Relaxed structures from a DFT study of interstitial H near the interface of pseudomorphic Al0.25Ga0.75N on GaN(0001)

They can include metastable forms and reference structures, such as a clean host or a free molecule. Learned potentials proposed many of the starting structures, and made any amorphous part.

A periodic cell (Al40Ga280HN320, charge -1), relaxed in HSE06:
641
Lattice="12.7344 11.0283 0 -12.7344 11.0283 0 0 0 25.7721" pbc="T T T"
N -0.001 1.838 0.703
N -4.783 4.596 0.704
N -1.594 4.592 0.698
N 1.592 4.592 0.698
N 4.781 4.596 0.704
N -6.367 7.352 0.668
N -3.187 7.355 0.702
N -0.001 7.355 0.653
N 3.184 7.355 0.702
N 6.364 7.352 0.668
N -11.142 10.11 0.713
N -7.96 10.107 0.712
N -4.773 10.107 0.712
N -1.599 10.111 0.703
N 1.597 10.111 0.703
N 4.771 10.107 0.712
N 7.958 10.107 0.712
N 11.139 10.11 0.713
N -9.551 12.86 0.659
N -6.367 12.868 0.711
N -3.185 12.868 0.667
N -0.001 12.87 0.71
N 3.183 12.868 0.667
N 6.365 12.868 0.711
N 9.549 12.86 0.659
N -4.777 15.624 0.712
N -1.591 15.624 0.713
N 1.588 15.624 0.713
N 4.775 15.624 0.712
N -3.185 18.384 0.714
N -0.001 18.382 0.669
N 3.183 18.384 0.714
Ga -3.19 3.667 1.323
Ga -0.001 3.675 1.338
Ga 3.188 3.667 1.323
Ga -4.777 6.436 1.34
Ga -1.589 6.436 1.325
Ga 1.586 6.436 1.325
Ga 4.774 6.436 1.34
Ga -6.366 9.184 1.339
Ga -0.001 9.191 1.323
Ga 6.364 9.184 1.339
Ga -7.965 11.949 1.337
Ga -4.771 11.949 1.339
Ga -1.598 11.95 1.336
Ga 4.768 11.949 1.339
Ga 7.962 11.949 1.337
Ga -11.141 11.954 1.341
Ga 1.596 11.95 1.336
Ga 11.139 11.954 1.341
Ga -6.368 14.705 1.35
Ga -3.185 14.7 1.338
Ga 3.182 14.7 1.338
Ga 6.366 14.705 1.349
Ga -4.784 17.465 1.339
Ga -1.589 17.466 1.339
Ga 1.586 17.466 1.339
Ga 4.781 17.465 1.339
Ga -0.001 20.216 1.34
Ga -9.552 9.193 1.353
Ga -3.183 9.186 1.353
Ga 3.18 9.186 1.353
Ga 9.549 9.193 1.353
Ga -0.001 14.705 1.351
N -3.203 3.663 3.266
N -0.001 3.677 3.277
N 3.2 3.663 3.266
N -4.771 6.433 3.295
N -1.59 6.433 3.269
N 1.587 6.433 3.269
N 4.769 6.433 3.295
N -9.552 9.193 3.304
N -6.365 9.186 3.295
N -3.181 9.184 3.303
N -0.001 9.208 3.266
N 3.178 9.184 3.303
N 6.362 9.186 3.295
N 9.55 9.193 3.304
N -7.958 11.944 3.292
N -4.772 11.945 3.294
N 4.769 11.945 3.294
N 7.955 11.944 3.292
N -11.145 11.954 3.296
N -1.596 11.953 3.291
N 1.593 11.953 3.291
N 11.143 11.954 3.296
N -6.363 14.702 3.299
N -3.184 14.705 3.293
N -0.001 14.707 3.302
N 3.181 14.705 3.293
N 6.361 14.703 3.3
N -4.781 17.465 3.295
N -1.592 17.465 3.295
N 1.589 17.465 3.295
N 4.778 17.465 3.295
N -0.001 20.22 3.296
Ga -4.776 4.593 3.93
Ga -1.607 4.588 3.902
Ga 1.604 4.588 3.902
Ga 4.774 4.593 3.93
Ga -6.359 7.35 3.938
Ga 6.357 7.349 3.94
Ga -0.001 7.366 3.905
Ga -11.145 10.118 3.936
Ga -7.955 10.108 3.933
Ga -4.77 10.104 3.935
Ga -1.59 10.111 3.93
Ga 1.588 10.111 3.93
Ga 4.768 10.104 3.935
Ga 7.953 10.108 3.933
Ga 11.143 10.118 3.936
Ga -9.549 12.866 3.933
Ga -6.366 12.863 3.932
Ga -3.184 12.868 3.935
Ga -0.001 12.866 3.932
Ga 3.182 12.868 3.935
Ga 6.364 12.863 3.932
Ga 9.547 12.866 3.933
Ga -4.775 15.625 3.933
Ga -1.594 15.626 3.932
Ga 1.591 15.626 3.932
Ga 4.773 15.625 3.933
Ga -3.187 18.383 3.933
Ga -0.001 18.385 3.937
Ga 3.185 18.383 3.933
Ga -0.001 1.858 3.954
Ga -3.166 7.34 3.954
Ga 3.164 7.34 3.954
N -1.667 4.553 5.817
N 1.665 4.552 5.817
N -0.001 7.436 5.819
N -0.001 1.877 5.905
N -4.797 4.591 5.885
N 4.794 4.591 5.885
N -6.358 7.349 5.892
N -3.15 7.331 5.905
N 3.147 7.331 5.905
N 6.356 7.347 5.893
N -11.145 10.118 5.891
N -7.953 10.102 5.889
N -4.768 10.103 5.891
N -1.6 10.128 5.885
N 1.598 10.128 5.885
N 4.766 10.103 5.891
N 7.95 10.102 5.889
N 11.142 10.118 5.891
N -9.539 12.849 5.887
N 9.536 12.849 5.887
N -6.362 12.862 5.889
N -3.186 12.873 5.89
N -0.001 12.872 5.888
N 3.183 12.873 5.89
N 6.36 12.862 5.889
N -4.77 15.626 5.888
N -1.592 15.628 5.889
N 1.59 15.628 5.889
N 4.768 15.626 5.888
N -3.187 18.383 5.889
N -0.001 18.385 5.891
N 3.184 18.383 5.889
Ga -3.203 3.665 6.509
Ga 3.201 3.665 6.509
Ga -4.75 6.431 6.525
Ga 4.747 6.431 6.525
Ga -9.553 9.196 6.524
Ga -6.36 9.185 6.525
Ga -3.171 9.168 6.524
Ga -0.001 9.211 6.509
Ga 3.168 9.168 6.524
Ga 6.358 9.185 6.525
Ga 9.55 9.196 6.524
Ga -7.954 11.94 6.525
Ga -4.772 11.941 6.524
Ga 4.769 11.941 6.524
Ga 7.952 11.94 6.525
Ga -11.156 11.97 6.525
Ga -1.595 11.953 6.525
Ga 1.593 11.953 6.525
Ga 11.153 11.97 6.525
Ga -6.361 14.703 6.524
Ga -3.184 14.708 6.525
Ga -0.001 14.708 6.525
Ga 3.181 14.708 6.525
Ga 6.358 14.703 6.524
Ga -4.782 17.464 6.524
Ga -1.594 17.466 6.524
Ga 1.592 17.466 6.524
Ga 4.78 17.464 6.524
Ga -0.001 20.227 6.525
Ga -0.001 3.8 6.556
Ga -1.487 6.371 6.556
Ga 1.484 6.37 6.556
H -0.001 5.512 7.204
N -0.001 3.626 8.541
N -3.184 3.677 8.475
N 3.182 3.677 8.475
N -4.787 6.434 8.485
N 4.785 6.434 8.485
N -1.636 6.458 8.537
N 1.634 6.458 8.538
N -9.55 9.187 8.483
N -6.369 9.191 8.483
N -3.191 9.199 8.487
N -0.001 9.19 8.475
N 3.188 9.199 8.487
N 6.367 9.191 8.483
N 9.547 9.187 8.483
N -11.14 11.937 8.485
N -7.959 11.947 8.483
N -1.593 11.949 8.482
N 1.59 11.949 8.482
N 7.957 11.947 8.483
N 11.137 11.937 8.485
N -4.778 11.951 8.481
N 4.775 11.951 8.481
N -6.367 14.705 8.485
N -3.184 14.706 8.482
N -0.001 14.706 8.484
N 3.181 14.706 8.482
N 6.365 14.705 8.484
N -4.773 17.46 8.481
N -1.592 17.461 8.481
N 1.59 17.461 8.481
N 4.77 17.46 8.481
N -0.001 20.217 8.483
Ga -0.001 1.814 9.134
Ga -4.77 4.597 9.113
Ga -1.583 4.602 9.116
Ga 1.581 4.602 9.116
Ga 4.768 4.597 9.113
Ga -0.001 7.34 9.113
Ga -6.372 7.352 9.114
Ga -3.204 7.362 9.133
Ga 3.202 7.363 9.133
Ga 6.37 7.351 9.114
Ga -11.142 10.107 9.116
Ga -7.959 10.111 9.117
Ga -4.778 10.114 9.116
Ga -1.59 10.105 9.113
Ga 1.588 10.105 9.113
Ga 4.776 10.114 9.116
Ga 7.957 10.111 9.117
Ga 11.139 10.107 9.116
Ga -9.555 12.87 9.111
Ga -6.37 12.867 9.116
Ga -3.184 12.866 9.114
Ga -0.001 12.864 9.116
Ga 3.182 12.866 9.114
Ga 6.367 12.867 9.116
Ga 9.553 12.87 9.111
Ga -4.776 15.624 9.117
Ga -1.594 15.624 9.117
Ga 1.592 15.624 9.117
Ga 4.774 15.624 9.117
Ga -3.185 18.378 9.116
Ga -0.001 18.381 9.114
Ga 3.182 18.378 9.116
N -0.001 1.82 11.097
N -4.775 4.597 11.076
N -1.598 4.595 11.085
N 1.596 4.595 11.085
N 4.773 4.597 11.076
N -6.373 7.353 11.071
N -3.198 7.357 11.096
N -0.001 7.355 11.079
N 3.195 7.357 11.096
N 6.37 7.353 11.072
N -11.145 10.106 11.077
N -7.959 10.11 11.076
N -4.782 10.114 11.077
N -1.591 10.112 11.076
N 1.589 10.112 11.076
N 4.779 10.114 11.077
N 7.956 10.11 11.076
N 11.142 10.106 11.077
N -9.552 12.865 11.071
N -6.369 12.865 11.076
N -3.185 12.867 11.071
N -0.001 12.865 11.076
N 3.183 12.867 11.071
N 6.366 12.865 11.076
N 9.55 12.865 11.071
N -4.774 15.625 11.076
N -1.595 15.625 11.076
N 1.593 15.625 11.076
N 4.771 15.625 11.076
N -3.184 18.376 11.075
N -0.001 18.379 11.07
N 3.181 18.376 11.075
Ga -3.184 3.674 11.711
Ga -0.001 3.672 11.695
Ga 3.182 3.674 11.711
Ga -4.783 6.434 11.716
Ga -1.594 6.436 11.707
Ga 1.592 6.437 11.707
Ga 4.781 6.434 11.716
Ga -9.552 9.189 11.7
Ga -6.369 9.188 11.711
Ga -3.187 9.195 11.705
Ga -0.001 9.187 11.711
Ga 3.184 9.195 11.705
Ga 6.366 9.189 11.711
Ga 9.549 9.189 11.7
Ga -11.139 11.944 11.717
Ga -7.963 11.949 11.71
Ga -1.595 11.948 11.71
Ga 1.592 11.948 11.71
Ga 7.961 11.949 11.71
Ga 11.137 11.944 11.717
Ga -4.776 11.95 11.712
Ga 4.774 11.95 11.712
Ga -6.37 14.705 11.699
Ga -3.185 14.702 11.711
Ga -0.001 14.704 11.7
Ga 3.183 14.702 11.711
Ga 6.367 14.705 11.699
Ga -4.777 17.462 11.712
Ga -1.591 17.463 11.712
Ga 1.588 17.462 11.712
Ga 4.775 17.463 11.712
Ga -0.001 20.216 11.712
N 6.365 14.705 13.65
N -3.187 3.64 13.676
N 3.185 3.64 13.676
N -0.001 3.675 13.651
N -4.81 6.45 13.679
N 4.808 6.45 13.679
N -1.564 6.452 13.675
N 1.562 6.452 13.675
N -9.552 9.189 13.651
N -6.369 9.156 13.675
N -3.185 9.194 13.655
N -0.001 9.159 13.676
N 3.183 9.194 13.655
N 6.366 9.156 13.675
N 9.549 9.189 13.651
N -11.111 11.962 13.679
N -7.989 11.964 13.674
N -4.746 11.966 13.675
N -1.623 11.966 13.674
N 1.621 11.967 13.674
N 4.744 11.966 13.675
N 7.987 11.964 13.674
N 11.108 11.962 13.68
N -6.368 14.705 13.65
N -3.184 14.67 13.674
N -0.001 14.705 13.65
N 3.182 14.67 13.674
N -4.806 17.479 13.675
N -1.563 17.479 13.674
N 1.56 17.479 13.674
N 4.803 17.479 13.675
N -0.001 20.183 13.675
Ga -0.001 1.84 14.286
Ga -4.778 4.594 14.289
Ga -1.591 4.595 14.284
Ga 1.589 4.595 14.284
Ga 4.776 4.594 14.289
Al -6.37 7.353 14.276
Ga -3.185 7.355 14.286
Al -0.001 7.352 14.271
Ga 3.183 7.354 14.286
Al 6.367 7.353 14.276
Ga -11.142 10.107 14.29
Ga -7.962 10.109 14.288
Ga -4.776 10.11 14.29
Ga -1.594 10.11 14.289
Ga 1.592 10.11 14.289
Ga 4.774 10.11 14.29
Ga 7.959 10.109 14.288
Ga 11.139 10.107 14.29
Al -9.551 12.866 14.276
Ga -6.369 12.869 14.288
Al -3.185 12.867 14.275
Ga -0.001 12.869 14.288
Al 3.182 12.867 14.275
Ga 6.366 12.869 14.288
Al 9.549 12.866 14.276
Ga -4.778 15.622 14.288
Ga -1.591 15.623 14.289
Ga 1.589 15.623 14.289
Ga 4.776 15.622 14.288
Ga -3.184 18.382 14.289
Al -0.001 18.38 14.276
Ga 3.182 18.382 14.289
N -0.001 1.872 16.246
N -4.808 4.578 16.247
N -1.563 4.578 16.245
N 1.561 4.578 16.245
N 4.806 4.577 16.247
N -6.37 7.353 16.172
N -3.186 7.388 16.246
N -0.001 7.353 16.169
N 3.184 7.388 16.246
N 6.368 7.353 16.172
N -11.113 10.09 16.248
N -7.991 10.092 16.246
N -4.747 10.093 16.247
N -1.623 10.093 16.247
N 1.621 10.093 16.247
N 4.745 10.093 16.247
N 7.989 10.092 16.247
N 11.111 10.09 16.248
N -9.551 12.866 16.172
N -6.368 12.902 16.246
N -3.185 12.867 16.171
N -0.001 12.903 16.246
N 3.182 12.867 16.171
N 6.366 12.902 16.246
N 9.549 12.866 16.172
N -4.806 15.606 16.246
N -1.562 15.606 16.247
N 1.56 15.606 16.247
N 4.804 15.606 16.246
N -3.184 18.415 16.247
N -0.001 18.38 16.172
N 3.182 18.415 16.247
Ga -3.185 3.668 16.846
Al -0.001 3.676 16.841
Ga 3.182 3.668 16.846
Ga -4.784 6.438 16.847
Ga -1.586 6.438 16.844
Ga 1.584 6.438 16.844
Ga 4.782 6.438 16.847
Al -9.552 9.19 16.845
Ga -6.369 9.183 16.849
Al -3.185 9.191 16.843
Ga -0.001 9.182 16.846
Al 3.183 9.191 16.843
Ga 6.367 9.183 16.849
Al 9.55 9.19 16.845
Ga -11.137 11.951 16.847
Ga -7.967 11.952 16.848
Ga -4.77 11.952 16.848
Ga -1.6 11.952 16.848
Ga 1.598 11.952 16.848
Ga 4.767 11.952 16.848
Ga 7.965 11.952 16.848
Ga 11.134 11.951 16.847
Al -6.368 14.705 16.845
Ga -3.185 14.696 16.848
Al -0.001 14.705 16.845
Ga 3.182 14.696 16.849
Al 6.366 14.705 16.845
Ga -4.783 17.466 16.849
Ga -1.586 17.466 16.849
Ga 1.583 17.466 16.849
Ga 4.781 17.466 16.849
Ga -0.001 20.21 16.849
N -0.001 3.676 18.734
N -9.552 9.19 18.738
N -3.185 9.191 18.736
N 3.183 9.191 18.736
N 9.549 9.19 18.738
N -6.367 14.704 18.737
N -0.001 14.705 18.737
N 6.365 14.704 18.737
N -3.185 3.638 18.804
N 3.183 3.638 18.804
N -4.81 6.452 18.805
N -1.561 6.452 18.803
N 1.558 6.452 18.803
N 4.808 6.452 18.805
N -6.369 9.153 18.806
N -0.001 9.154 18.804
N 6.366 9.153 18.806
N -11.111 11.965 18.805
N -7.992 11.966 18.806
N -4.744 11.967 18.806
N -1.625 11.968 18.806
N 1.623 11.968 18.806
N 4.741 11.967 18.806
N 7.99 11.966 18.806
N 11.109 11.965 18.805
N -3.184 14.668 18.806
N 3.182 14.668 18.806
N -4.808 17.48 18.806
N -1.56 17.481 18.807
N 1.558 17.481 18.807
N 4.806 17.48 18.806
N -0.001 20.18 18.807
Ga -0.001 1.846 19.407
Ga -4.784 4.591 19.408
Ga -1.586 4.591 19.406
Ga 1.584 4.591 19.406
Ga 4.781 4.591 19.408
Al -6.369 7.353 19.408
Ga -3.185 7.36 19.406
Al -0.001 7.353 19.405
Ga 3.183 7.36 19.406
Al 6.366 7.353 19.408
Ga -11.137 10.105 19.41
Ga -7.967 10.105 19.41
Ga -4.77 10.106 19.409
Ga -1.6 10.106 19.407
Ga 1.597 10.106 19.408
Ga 4.768 10.106 19.409
Ga 7.964 10.105 19.41
Ga 11.135 10.105 19.409
Al -9.552 12.866 19.407
Ga -6.368 12.874 19.409
Al -3.185 12.867 19.409
Ga -0.001 12.875 19.41
Al 3.182 12.867 19.409
Ga 6.366 12.874 19.409
Al 9.549 12.866 19.407
Ga -4.783 15.62 19.41
Ga -1.586 15.62 19.411
Ga 1.584 15.62 19.411
Ga 4.781 15.62 19.41
Ga -3.185 18.388 19.411
Al -0.001 18.381 19.41
Ga 3.182 18.388 19.411
N -6.369 7.353 21.297
N -0.001 7.353 21.293
N 6.367 7.353 21.297
N -9.551 12.865 21.296
N -3.185 12.867 21.298
N 3.183 12.867 21.298
N 9.549 12.865 21.296
N -0.001 18.381 21.299
N -0.001 1.875 21.364
N -4.81 4.577 21.365
N -1.561 4.576 21.363
N 1.559 4.576 21.363
N 4.808 4.577 21.365
N -3.186 7.39 21.363
N 3.183 7.39 21.363
N -11.111 10.09 21.367
N -7.993 10.09 21.367
N -4.745 10.091 21.366
N -1.626 10.092 21.365
N 1.623 10.092 21.365
N 4.743 10.091 21.366
N 7.99 10.09 21.368
N 11.109 10.09 21.367
N -6.368 12.904 21.367
N -0.001 12.905 21.367
N 6.366 12.904 21.367
N -4.808 15.605 21.367
N -1.56 15.605 21.368
N 1.558 15.605 21.368
N 4.806 15.605 21.367
N -3.185 18.418 21.369
N 3.182 18.418 21.369
Ga -3.186 3.667 21.968
Al -0.001 3.676 21.967
Ga 3.183 3.667 21.968
Ga -4.785 6.438 21.969
Ga -1.586 6.438 21.966
Ga 1.583 6.438 21.966
Ga 4.782 6.438 21.969
Al -9.552 9.191 21.974
Ga -6.368 9.182 21.972
Al -3.185 9.191 21.969
Ga -0.001 9.183 21.968
Al 3.183 9.191 21.969
Ga 6.366 9.182 21.972
Al 9.55 9.191 21.974
Ga -11.136 11.951 21.969
Ga -7.967 11.951 21.971
Ga -4.769 11.952 21.972
Ga -1.601 11.953 21.97
Ga 1.598 11.953 21.97
Ga 4.766 11.952 21.972
Ga 7.965 11.951 21.971
Ga 11.134 11.951 21.969
Al -6.368 14.704 21.971
Ga -3.185 14.696 21.973
Al -0.001 14.705 21.974
Ga 3.182 14.696 21.973
Al 6.365 14.704 21.972
Ga -4.784 17.466 21.973
Ga -1.586 17.466 21.974
Ga 1.583 17.466 21.974
Ga 4.782 17.466 21.973
Ga -0.001 20.21 21.973
N -3.187 3.635 23.922
N 3.185 3.635 23.922
N -0.001 3.675 23.858
N -4.812 6.454 23.923
N -1.559 6.454 23.92
N 1.557 6.454 23.92
N 4.81 6.454 23.923
N -9.552 9.191 23.866
N -6.368 9.15 23.928
N -3.186 9.191 23.86
N -0.001 9.153 23.922
N 3.183 9.191 23.86
N 6.365 9.15 23.928
N 9.55 9.191 23.866
N -11.109 11.966 23.923
N -7.993 11.966 23.926
N -4.742 11.967 23.928
N -1.628 11.969 23.925
N 1.625 11.969 23.925
N 4.739 11.967 23.927
N 7.99 11.966 23.926
N 11.107 11.966 23.923
N -6.366 14.704 23.863
N -3.184 14.666 23.928
N -0.001 14.706 23.866
N 3.182 14.666 23.928
N 6.364 14.704 23.863
N -4.811 17.482 23.928
N -1.559 17.482 23.93
N 1.556 17.482 23.93
N 4.808 17.482 23.928
N -0.001 20.18 23.929
Ga -0.001 1.842 24.527
Ga -4.783 4.594 24.527
Ga -1.589 4.592 24.523
Ga 1.587 4.592 24.523
Ga 4.78 4.594 24.527
Al -6.367 7.352 24.541
Ga -3.185 7.358 24.526
Al -0.001 7.353 24.532
Ga 3.183 7.358 24.526
Al 6.365 7.352 24.542
Ga -11.139 10.108 24.534
Ga -7.964 10.106 24.533
Ga -4.771 10.106 24.533
Ga -1.599 10.108 24.527
Ga 1.597 10.108 24.527
Ga 4.769 10.106 24.533
Ga 7.961 10.106 24.533
Ga 11.137 10.108 24.533
Al -9.552 12.864 24.536
Ga -6.368 12.871 24.532
Al -3.185 12.867 24.541
Ga -0.001 12.872 24.531
Al 3.182 12.867 24.541
Ga 6.365 12.871 24.532
Al 9.549 12.864 24.536
Ga -4.781 15.622 24.532
Ga -1.588 15.622 24.533
Ga 1.586 15.622 24.533
Ga 4.779 15.622 24.532
Ga -3.185 18.387 24.534
Al -0.001 18.382 24.543
Ga 3.183 18.387 24.534
